Relaxed structures: I4/mmm Ba2ZnN2(001) on F-43m InP(100)

2 cells of Ba2ZnN2(001) on 2 of InP(100), with [110] along [001]; the film is strained by +0.4% and +0.4% in the plane and +0.0% along its normal. The learned potential PET-MAD placed the film on the substrate, for up to three pairs of terminations. DFT then relaxed up to 6 Å on each side of the interface, with the rest of the substrate held and the rest of the film rigid, and the same atoms of each slab alone.

The interface (16 Ba, 16 In, 16 N, 16 P and 8 Zn atoms), relaxed in r2SCAN+rVV10:
72
Lattice="4.162 4.162 0 -4.162 4.162 0 0 0 60.48" pbc="T T F"
In -0.001 0.005 6.619
P 0.001 2.387 6.827
P 0.001 5.946 6.824
In -2.08 6.242 8.379
In 2.078 6.242 8.38
P -2.088 4.161 9.868
P 2.088 4.16 9.868
In 0 0 11.331
In 0 4.162 11.331
P 0 2.081 12.803
P 0 6.243 12.803
In -2.081 2.081 14.274
In 2.081 2.081 14.274
P -2.081 4.162 15.746
P 2.081 4.162 15.746
In 0 0 17.217
In 0 4.162 17.217
P 0 2.081 18.689
P 0 6.243 18.689
In -2.081 2.081 20.16
In 2.081 2.081 20.16
P -2.081 4.162 21.632
P 2.081 4.162 21.632
In 0 0 23.103
In 0 4.162 23.103
P -0.004 2.088 24.568
P -0.004 6.235 24.569
In -2.086 6.231 26.038
In 2.078 6.23 26.037
P -2.356 4.151 27.575
P 2.34 4.151 27.578
In -0.009 4.175 28.344
Ba -2.159 6.152 30.305
Ba 2.136 6.151 30.305
N -0.007 4.247 30.476
N -0.007 0.547 31.02
Zn -0.027 4.011 32.309
Zn -0.033 8.182 32.652
N -0.041 3.866 34.107
Ba -2.114 5.97 34.428
Ba 2.034 5.971 34.431
N -0.046 7.795 34.417
Ba -0.041 3.878 36.89
Ba -0.041 8.04 36.89
N -2.122 5.959 37.072
N 2.041 5.959 37.072
Zn -2.122 5.959 38.897
Zn 2.041 5.959 38.897
N -2.122 5.959 40.721
N 2.041 5.959 40.721
Ba -0.041 3.878 40.903
Ba -0.041 8.04 40.903
Ba -2.122 5.959 43.349
Ba 2.041 5.959 43.349
N -0.041 3.878 43.531
N -0.041 8.04 43.531
Zn -0.041 3.878 45.355
Zn -0.041 8.04 45.355
N -0.041 3.878 47.18
N -0.041 8.04 47.18
Ba -2.122 5.959 47.362
Ba 2.041 5.959 47.362
Ba -0.043 3.877 49.787
Ba -0.043 8.039 49.787
N -2.125 5.965 49.927
N 2.037 5.965 49.927
Zn -2.118 5.959 51.744
Zn 2.044 5.959 51.744
N -2.111 5.957 53.55
N 2.051 5.957 53.55
Ba -0.03 3.876 53.928
Ba -0.03 8.038 53.928

The strained slab of I4/mmm Ba2ZnN2(001) alone (16 Ba, 16 N and 8 Zn atoms), relaxed in r2SCAN+rVV10:
40
Lattice="4.162 4.162 0 -4.162 4.162 0 0 0 38.4" pbc="T T F"
Ba -2.285 5.914 7.464
Ba 1.877 5.913 7.466
N -0.611 3.837 7.784
N 3.55 3.835 7.784
Zn -0.19 3.832 9.549
Zn -0.19 7.995 9.549
N 0.048 3.83 11.35
N 0.049 7.992 11.351
Ba -2.151 5.912 11.524
Ba 2.011 5.912 11.525
Ba -0.05 3.832 13.957
Ba -0.05 7.994 13.957
N -2.131 5.913 14.139
N 2.031 5.913 14.139
Zn -2.131 5.913 15.964
Zn 2.031 5.913 15.964
N -2.131 5.913 17.788
N 2.031 5.913 17.788
Ba -0.05 3.832 17.97
Ba -0.05 7.994 17.97
Ba -2.131 5.913 20.416
Ba 2.031 5.913 20.416
N -0.05 3.832 20.598
N -0.05 7.994 20.598
Zn -0.05 3.832 22.422
Zn -0.05 7.994 22.422
N -0.05 3.832 24.247
N -0.05 7.994 24.247
Ba -2.131 5.913 24.429
Ba 2.031 5.913 24.429
Ba -0.052 3.831 26.854
Ba -0.052 7.993 26.854
N -2.134 5.919 26.994
N 2.028 5.919 26.994
Zn -2.127 5.913 28.811
Zn 2.035 5.913 28.811
N -2.12 5.911 30.617
N 2.042 5.911 30.617
Ba -0.039 3.83 30.995
Ba -0.039 7.992 30.995

The interface (16 Ba, 16 In, 16 N, 16 P and 8 Zn atoms), relaxed in r2SCAN+rVV10:
72
Lattice="4.162 4.162 0 -4.162 4.162 0 0 0 64" pbc="T T F"
P 0.004 6.188 7.522
In -1.606 6.25 9.345
In 1.603 6.253 9.355
P -2.086 4.17 10.756
P 2.081 4.167 10.753
In -0.002 4.137 12.247
In -0.003 0.025 12.252
P 0 2.081 13.716
P 0 6.243 13.716
In -2.081 2.081 15.188
In 2.081 2.081 15.188
P -2.081 4.162 16.659
P 2.081 4.162 16.659
In 0 0 18.131
In 0 4.162 18.131
P 0 2.081 19.602
P 0 6.243 19.602
In -2.081 2.081 21.073
In 2.081 2.081 21.073
P -2.081 4.162 22.545
P 2.081 4.162 22.545
In 0 0 24.017
In 0 4.162 24.017
P 0 2.081 25.488
P 0 6.243 25.488
In -2.053 2.086 26.964
In 2.058 2.087 26.975
P -2.047 4.161 28.443
P 2.098 4.176 28.445
In 0.026 4.591 29.919
In 0.029 7.95 29.889
P -0.327 2.101 31.463
Ba 2.044 4.063 32.834
Ba -2.246 4.131 32.855
N 0.101 2.15 33.104
N -0.048 6.648 33.492
Zn -0.141 1.974 34.929
Zn -0.071 6.193 35.212
N -0.087 1.905 36.721
Ba -2.156 4.023 37.037
Ba 1.986 4.016 37.038
N -0.085 5.915 37.005
Ba -0.081 1.932 39.495
Ba -0.081 6.094 39.495
N -2.162 4.013 39.677
N 2 4.013 39.677
Zn -2.162 4.013 41.502
Zn 2 4.013 41.502
N -2.162 4.013 43.327
N 2 4.013 43.327
Ba -0.081 1.932 43.508
Ba -0.081 6.094 43.508
Ba -2.162 4.013 45.954
Ba 2 4.013 45.954
N -0.081 1.932 46.136
N -0.081 6.094 46.136
Zn -0.081 1.932 47.961
Zn -0.081 6.094 47.961
N -0.081 1.932 49.785
N -0.081 6.094 49.785
Ba -2.162 4.013 49.967
Ba 2 4.013 49.967
Ba -0.083 1.931 52.392
Ba -0.083 6.093 52.392
N -2.165 4.019 52.532
N 1.997 4.019 52.532
Zn -2.158 4.013 54.349
Zn 2.004 4.013 54.349
N -2.151 4.011 56.155
N 2.011 4.011 56.155
Ba -0.07 1.93 56.533
Ba -0.07 6.092 56.533
